Relaxed structures: bilayer VNi2Te2

The layers stand free in vacuum.

One layer alone (4 Ni, 4 Te and 2 V atoms), relaxed in r2SCAN+rVV10:
10
Lattice="3.4341 0 0 0 6.4514 0 0 0 29.16" pbc="T T F"
Te 2.576 0.595 16.268
Te 0.859 3.821 16.377
Ni 2.576 2.585 17.728
Ni 2.576 5.056 17.728
V 0.859 0.595 18.421
V 0.859 3.821 19.262
Ni 2.576 1.83 19.956
Ni 2.576 5.81 19.956
Te 0.859 0.594 21.306
Te 2.576 3.82 21.415
